Relaxed structures from a DFT study of the asymmetric 22.6° grain boundary (13 -11 3)/(7 13 -9) (Σ13) in L12 Al3Sc

They can include metastable forms and reference structures, such as a clean host or a free molecule. Learned potentials proposed many of the starting structures, and made any amorphous part.

A form of the boundary (387 Al and 129 Sc atoms), relaxed in r2SCAN:
516
Lattice="15.2907 0 0.0114 -3.2766 18.8858 -0.0026 -6.8645 0.1526 31.2637" pbc="T T T"
Al 0 0 0
Al -1.638 9.443 0
Al 6.022 2.381 0.227
Al 13.649 2.365 0.223
Sc 4.37 11.815 0.213
Al 12.008 11.804 0.282
Sc 4.381 4.74 0.467
Al 12.003 4.723 0.475
Al 2.736 14.189 0.452
Al 10.355 14.169 0.522
Al 2.742 7.119 0.664
Al 10.37 7.088 0.747
Al 8.714 16.531 0.737
Sc 1.107 16.566 0.71
Al 2.736 0.044 0.946
Sc 1.094 9.488 0.907
Al 10.358 0.019 0.965
Al 8.746 9.462 0.985
Sc 1.108 2.419 1.155
Al 8.736 2.398 1.213
Al 7.1 11.844 1.207
Al -0.538 11.86 1.177
Al -0.556 4.769 1.366
Al 7.105 4.776 1.45
Sc -2.19 14.22 1.449
Al 5.456 14.205 1.427
Sc 13.101 7.131 1.635
Al 5.476 7.14 1.655
Al 3.822 16.583 1.674
Al 11.451 16.575 1.653
Al 5.465 0.074 1.892
Sc 13.091 0.053 1.889
Al 3.831 9.511 1.86
Al 11.469 9.494 1.934
Al 3.834 2.441 2.141
Al 11.453 2.42 2.131
Al 2.197 11.885 2.108
Sc 9.826 11.852 2.197
Al 2.207 4.808 2.329
Sc 9.837 4.791 2.438
Al 8.183 14.23 2.424
Al 0.557 14.261 2.362
Al 0.556 7.194 2.537
Al -1.081 16.628 2.593
Sc 6.527 16.589 2.632
Al 8.208 7.162 2.667
Al 0.557 0.124 2.817
Al -1.078 9.548 2.824
Al 8.183 0.092 2.869
Sc 6.573 9.541 2.855
Al 14.199 2.469 3.03
Sc 6.547 2.47 3.096
Al -2.73 11.919 3.108
Al 4.912 11.909 3.065
Al 4.911 4.827 3.305
Al 12.549 4.828 3.341
Sc 3.271 14.264 3.337
Al 10.884 14.268 3.37
Sc 3.284 7.198 3.517
Al 10.94 7.169 3.627
Al 1.64 16.634 3.552
Al 9.221 16.619 3.613
Al 1.658 9.596 3.738
Sc 3.295 0.126 3.799
Al 10.874 0.082 3.822
Al 9.309 9.545 3.89
Al 1.685 2.529 4.039
Sc 0.041 11.985 3.991
Al 9.273 2.471 4.069
Sc 0.021 4.887 4.122
Al 7.662 11.918 4.066
Al -1.613 14.337 4.278
Al 5.997 14.291 4.322
Al 7.664 4.865 4.371
Al -1.632 7.217 4.413
Sc -3.29 16.708 4.41
Al 6.025 7.258 4.506
Al 4.381 16.653 4.533
Al 13.628 0.154 4.654
Al 4.361 9.615 4.675
Al 6.011 0.171 4.759
Sc 12.048 9.602 4.777
Sc 12.01 2.453 4.952
Al 2.733 11.972 5.022
Al 4.367 2.503 5.108
Al 10.366 11.96 5.086
Al 2.675 4.88 5.23
Al 1.077 7.286 5.344
Al 10.363 4.791 5.43
Al 1.106 14.297 5.357
Sc 8.662 14.266 5.403
Al -0.543 16.688 5.454
Al 7.033 16.662 5.549
Al 1.095 0.286 5.61
Sc 8.791 7.228 5.563
Al -0.477 9.796 5.58
Sc 8.708 0.153 5.76
Al -0.489 2.665 5.792
Al 7.183 9.656 5.807
Al 7.17 2.654 5.943
Sc 5.516 11.982 5.866
Al -2.156 12.087 5.855
Al -2.138 4.953 6.118
Sc 5.353 5.002 6.089
Al -3.853 14.514 6.142
Al 3.816 14.333 6.235
Al 3.756 7.33 6.34
Sc 2.183 16.75 6.334
Al 9.73 16.777 6.416
Al 11.612 7.224 6.521
Sc 2.158 9.612 6.622
Al 11.378 0.163 6.686
Al 3.747 0.146 6.754
Al 9.997 9.608 6.885
Al 0.453 5.163 6.98
Al -1.039 7.739 6.96
Al 0.626 12.049 7.08
Al -2.731 16.985 7.068
Sc 2.166 2.552 7.223
Al 9.861 2.551 7.178
Sc -1.183 14.349 7.2
Sc -1.13 0.473 7.331
Al 6.504 7.404 7.253
Al 8.244 11.854 7.297
Al 6.384 0.511 7.425
Al 4.918 9.699 7.372
Al -2.49 10.017 7.548
Al 6.45 14.089 7.579
Al 12.432 2.87 7.745
Al 3.317 12.176 7.781
Al 5.223 2.931 7.919
Sc 11.13 12.367 7.889
Sc 7.959 4.567 8.033
Al 3.064 5.17 8.11
Al 10.743 5.24 8.265
Al 9.217 14.593 8.272
Sc 1.69 14.594 8.403
Al 4.342 15.855 8.4
Al -0.396 3.241 8.469
Al -0.323 16.742 8.488
Sc 7.164 16.683 8.576
Al 1.023 7.193 8.682
Al 8.777 7.243 8.716
Sc -1.802 5.925 8.836
Al -3.432 15.256 8.83
Al 5.562 5.642 8.86
Al 9.881 17.385 9.135
Al 2.18 17.463 9.139
Al 4.88 18.442 9.127
Sc 3.775 7.84 9.174
Al 11.358 7.955 9.191
Al 10.872 0.521 9.392
Al 3.205 0.419 9.468
Al -1.175 8.766 9.487
Al 6.458 8.971 9.466
Al 1.522 9.78 9.521
Sc -2.731 18.191 9.554
Sc 9.162 9.883 9.653
Al 4.25 10.645 9.822
Al 6.915 11.651 9.831
Al 8.612 2.26 9.911
Sc -0.714 11.603 9.856
Al -1.733 1.251 9.954
Al -3.424 10.642 9.991
Sc 5.921 1.253 10.051
Al 1.096 2.022 10.173
Al 3.68 3.098 10.192
Sc 11.281 3.169 10.335
Al 2.022 12.481 10.264
Al 9.645 12.545 10.293
Sc 4.743 13.462 10.307
Al -2.864 13.349 10.526
Al 6.502 3.93 10.597
Sc 1.409 4.876 10.589
Al -0.206 14.379 10.551
Al 7.478 14.404 10.574
Al 9.137 4.996 10.698
Al -1.317 4.017 10.823
Sc 10.206 15.246 11.035
Al 2.622 15.279 10.967
Al 4.146 5.79 11.097
Al 11.822 5.839 11.083
Al 5.358 16.237 11.076
Sc 6.92 6.731 11.216
Al -0.682 6.723 11.324
Al -2.308 16.103 11.331
Sc 0.407 17.117 11.417
Al 8.069 17.163 11.361
Al 2.021 7.628 11.466
Al 9.658 7.679 11.488
Al 4.774 8.56 11.748
Al 3.176 17.99 11.714
Sc -2.884 8.538 11.821
Al -4.493 17.98 11.797
Sc 9.154 0.108 11.855
Al -0.132 9.487 11.944
Al 7.501 9.507 11.986
Al -1.76 18.899 12.055
Al 4.187 0.967 12.224
Al 11.875 0.972 12.183
Sc 2.589 10.378 12.188
Al 10.222 10.405 12.251
Al -2.285 11.299 12.431
Al 5.32 11.344 12.361
Sc -0.681 1.846 12.536
Al 6.976 1.887 12.504
Al 9.66 2.828 12.646
Al 0.407 12.226 12.592
Sc 8.042 12.265 12.614
Al 2.038 2.804 12.688
Al 3.152 13.144 12.813
Sc 4.761 3.693 12.929
Al -4.499 13.135 12.893
Al -2.911 3.69 13.009
Al 5.862 14.087 13.009
Sc -1.744 14.036 13.139
Al -0.124 4.61 13.21
Al 7.486 4.65 13.161
Al 0.971 14.965 13.313
Al 8.572 15.001 13.327
Al 2.55 5.507 13.392
Sc 10.209 5.555 13.401
Al 5.303 6.45 13.63
Al -3.95 15.875 13.628
Sc 3.701 15.893 13.561
Al -2.328 6.427 13.675
Al 6.415 16.833 13.76
Sc 0.407 7.365 13.89
Al 8.021 7.381 13.854
Al -1.2 16.782 13.878
Al 3.126 8.273 14.097
Al 10.762 8.285 14.127
Al 1.507 17.725 14.069
Sc 9.131 17.732 14.078
Sc 5.846 9.213 14.329
Al 4.245 18.647 14.303
Al -1.769 9.19 14.361
Al -3.419 18.627 14.381
Al 10.234 0.696 14.538
Sc 2.59 0.678 14.595
Al 0.953 10.119 14.559
Al 8.587 10.13 14.563
Al -2.332 1.581 14.85
Al 5.307 1.603 14.819
Sc -3.953 11.034 14.802
Al 3.682 11.042 14.77
Sc 8.043 2.529 15.038
Al -1.213 11.938 15.031
Al 6.402 11.967 14.99
Al 0.403 2.506 15.102
Sc 1.509 12.865 15.244
Al 9.141 12.871 15.243
Al 3.128 3.429 15.324
Al 10.769 3.432 15.309
Al 5.842 4.349 15.535
Al -3.406 13.77 15.502
Al 4.23 13.783 15.453
Sc -1.78 4.323 15.6
Al -0.669 14.689 15.734
Sc 6.953 14.715 15.669
Al 0.943 5.255 15.815
Al 8.579 5.268 15.767
Al 2.045 15.609 15.945
Al -3.968 6.167 16.026
Sc 3.664 6.173 16.025
Al -5.597 15.606 15.96
Al 6.386 7.1 16.238
Sc -2.87 16.509 16.23
Al 4.77 16.532 16.167
Al -1.23 7.071 16.279
Al -0.134 17.435 16.45
Al 7.505 17.457 16.419
Al 1.491 7.996 16.499
Sc 9.125 8.004 16.467
Al -3.414 8.908 16.705
Al 4.22 8.919 16.71
Al -5.061 18.342 16.731
Sc 2.583 18.36 16.674
Al 8.592 0.411 16.887
Sc -0.673 9.825 16.94
Al 6.942 9.848 16.908
Al 0.928 0.391 16.966
Al -5.589 10.753 17.142
Sc -3.958 1.306 17.191
Al 3.666 1.313 17.2
Al 2.047 10.765 17.172
Al 6.373 2.256 17.391
Al -2.848 11.657 17.415
Sc 4.766 11.673 17.379
Al -1.242 2.205 17.509
Al 9.123 3.163 17.641
Al -0.131 12.588 17.639
Al 7.501 12.611 17.594
Sc 1.472 3.145 17.708
Al -3.399 4.037 17.942
Sc -5.036 13.483 17.868
Al 2.622 13.531 17.876
Al 4.202 4.073 17.956
Sc 6.917 5.002 18.13
Al -2.313 14.388 18.108
Al 5.297 14.428 18.058
Al -0.689 4.951 18.26
Sc 0.412 15.345 18.34
Al 8.084 15.348 18.26
Al 9.672 5.903 18.376
Al 2.021 5.894 18.456
Al -4.487 16.21 18.623
Al 3.135 16.234 18.581
Sc -2.869 6.773 18.655
Al 4.766 6.812 18.676
Sc 5.854 17.192 18.733
Al 7.458 7.739 18.837
Al -1.803 17.151 18.765
Al -0.148 7.694 18.908
Al -5.049 8.633 19.018
Al 0.986 18.071 19.045
Sc 2.584 8.66 19.081
Al -6.702 18.066 19.086
Al 6.933 0.14 19.214
Al -2.328 9.531 19.283
Al 5.305 9.551 19.325
Sc 8.057 10.5 19.448
Sc -3.981 18.93 19.414
Al 9.666 1.058 19.472
Al 0.399 10.478 19.521
Al 1.997 1.048 19.555
Al -4.485 11.359 19.781
Al 3.152 11.41 19.803
Al -2.896 1.875 19.908
Sc 4.766 1.921 19.852
Al 7.481 2.935 19.938
Al 5.855 12.315 19.945
Sc -1.747 12.307 20.052
Al -0.185 2.801 20.193
Sc -5.033 3.792 20.234
Al -6.649 13.199 20.186
Al 1.027 13.248 20.172
Al 2.551 3.759 20.302
Al 6.49 15.021 20.446
Al -3.964 14.042 20.57
Al -2.305 4.634 20.695
Al 5.379 4.659 20.717
Al 8.037 5.689 20.743
Sc 3.764 14.162 20.68
Al -1.329 15.108 20.672
Sc -6.108 15.869 20.934
Sc 0.43 5.576 20.962
Al -4.472 6.493 20.976
Al 3.151 6.557 21.005
Al 1.493 15.94 21.076
Al 4.077 17.017 21.096
Sc -0.748 17.785 21.218
Al 8.597 8.396 21.278
Al 6.906 17.787 21.315
Al -1.742 7.387 21.438
Sc 5.886 7.435 21.413
Al 0.923 8.393 21.447
Al -3.439 16.778 21.358
Sc -3.989 9.155 21.616
Sc 7.904 0.848 21.715
Al 3.651 9.258 21.748
Al -1.285 10.067 21.803
Al 6.348 10.272 21.782
Al 1.968 18.619 21.801
Al -5.699 18.517 21.877
Al 0.293 0.596 22.141
Al 2.993 1.575 22.129
Al -4.708 1.653 22.134
Al -6.185 11.083 22.078
Sc 1.397 11.199 22.095
Al 8.605 3.782 22.438
Sc 6.975 13.113 22.433
Al -0.389 13.396 22.409
Al -3.604 11.795 22.553
Al 4.15 11.845 22.587
Sc -1.991 2.355 22.693
Al 5.496 2.296 22.781
Al 5.569 15.797 22.799
Al 0.831 3.183 22.869
Sc 3.483 4.444 22.866
Al -4.044 4.445 22.997
Al -5.57 13.798 23.004
Al 2.109 13.868 23.159
Sc -2.786 14.471 23.236
Al -0.05 16.107 23.35
Sc -5.957 6.671 23.38
Al 1.856 6.862 23.487
Al -7.259 16.168 23.523
Al -1.277 4.949 23.69
Al 7.663 9.021 23.721
Al -1.211 18.527 23.844
Al 0.255 9.339 23.897
Sc 6.303 18.565 23.937
Al -3.072 7.184 23.972
Al -1.332 11.634 24.016
Sc 3.007 16.486 24.046
Sc 6.356 4.689 24.068
Al -4.688 16.487 24.091
Al 7.904 2.053 24.2
Al 4.547 6.989 24.189
Al 6.212 11.299 24.309
Al 4.72 13.875 24.289
Al -4.824 9.43 24.384
Al 1.426 18.892 24.515
Sc 3.015 9.426 24.647
Al -6.205 18.875 24.583
Al -6.44 11.814 24.748
Al -4.557 2.261 24.853
Sc 2.99 2.288 24.935
Al 1.417 11.708 24.929
Al 1.357 4.705 25.034
Al -6.265 4.524 25.116
Sc -0.18 14.036 25.18
Al 7.311 14.085 25.151
Al -1.998 16.384 25.326
Al 7.329 6.951 25.414
Sc -0.343 7.057 25.402
Al -2.01 9.382 25.462
Al 5.662 16.373 25.477
Sc -3.535 18.885 25.509
Al -1.86 2.376 25.72
Al 5.65 9.242 25.689
Sc -3.618 11.81 25.706
Al 4.078 18.752 25.659
Al 5.716 2.35 25.815
Al -5.19 14.247 25.838
Al 4.067 4.741 25.912
Sc -3.489 4.772 25.866
Al 4.095 11.752 25.925
Al 2.498 14.158 26.038
Al -5.193 7.078 26.183
Al 2.44 7.066 26.247
Al 0.806 16.535 26.161
Sc -6.837 16.585 26.317
Sc -6.875 9.436 26.492
Al -0.839 18.867 26.51
Al 0.812 9.423 26.594
Al -8.455 18.884 26.615
Al 0.792 2.385 26.736
Al -0.853 11.78 26.763
Sc 8.463 2.33 26.859
Al -0.824 4.747 26.947
Al 6.805 11.821 26.856
Al -2.491 14.173 26.898
Al 6.786 4.701 26.991
Sc 5.152 14.151 27.147
Al -2.489 7.12 27.203
Al 3.488 16.509 27.23
Al -4.1 16.567 27.2
Sc 5.132 7.053 27.278
Al -4.136 9.493 27.379
Al -5.701 18.956 27.447
Al 3.514 9.442 27.53
Sc 1.878 18.912 27.47
Al -5.767 11.869 27.642
Al -4.048 2.419 27.656
Al 3.533 2.404 27.717
Sc 1.889 11.84 27.751
Al -5.711 4.77 27.898
Sc 1.902 4.774 27.932
Al -7.376 14.21 27.928
Al 0.262 14.211 27.964
Al -7.388 7.119 28.149
Al 0.261 7.129 28.204
Al -9.026 16.569 28.239
Sc -1.374 16.568 28.173
Sc -1.4 9.497 28.414
Al 6.251 9.49 28.445
Al -3.01 18.946 28.4
Al 4.616 18.914 28.452
Sc -1.354 2.449 28.637
Al -3.035 11.876 28.602
Al 6.254 2.41 28.676
Al 4.616 11.844 28.732
Al -3.01 4.808 28.845
Sc -4.664 14.247 28.83
Al 4.616 4.777 28.907
Al 2.966 14.23 28.94
Sc -4.653 7.186 29.072
Al -6.28 16.618 29.137
Al 1.339 16.597 29.128
Al 2.976 7.153 29.161
Al -6.296 9.544 29.335
Al 1.342 9.527 29.409
Sc -7.918 18.985 29.38
Al -0.292 18.964 29.377
Al -6.278 2.463 29.616
Al 1.351 2.455 29.595
Sc -7.928 11.907 29.634
Al -0.303 11.898 29.614
Al -0.283 4.833 29.842
Sc 7.363 4.818 29.819
Al -1.932 14.262 29.819
Al 5.729 14.269 29.903
Al -1.927 7.194 30.062
Al 5.71 7.179 30.091
Al -3.563 16.64 30.056
Sc 4.065 16.619 30.113
Al -3.573 9.576 30.284
Al -5.185 19.019 30.304
Al 2.437 18.994 30.323
Sc 4.079 9.55 30.362
Al -3.541 2.507 30.532
Al -5.197 11.95 30.522
Sc 4.066 2.472 30.559
Al 2.431 11.919 30.605
Al -5.182 4.869 30.747
Al 2.437 4.849 30.817
Al -6.831 14.315 30.794
Sc 0.792 14.298 30.801
Al -6.835 7.234 30.987
Al -8.476 16.673 31.046
Al -0.849 16.657 31.041
Sc 0.803 7.223 31.056
Sc 0.781 0.153 31.264
Al -0.857 9.595 31.264
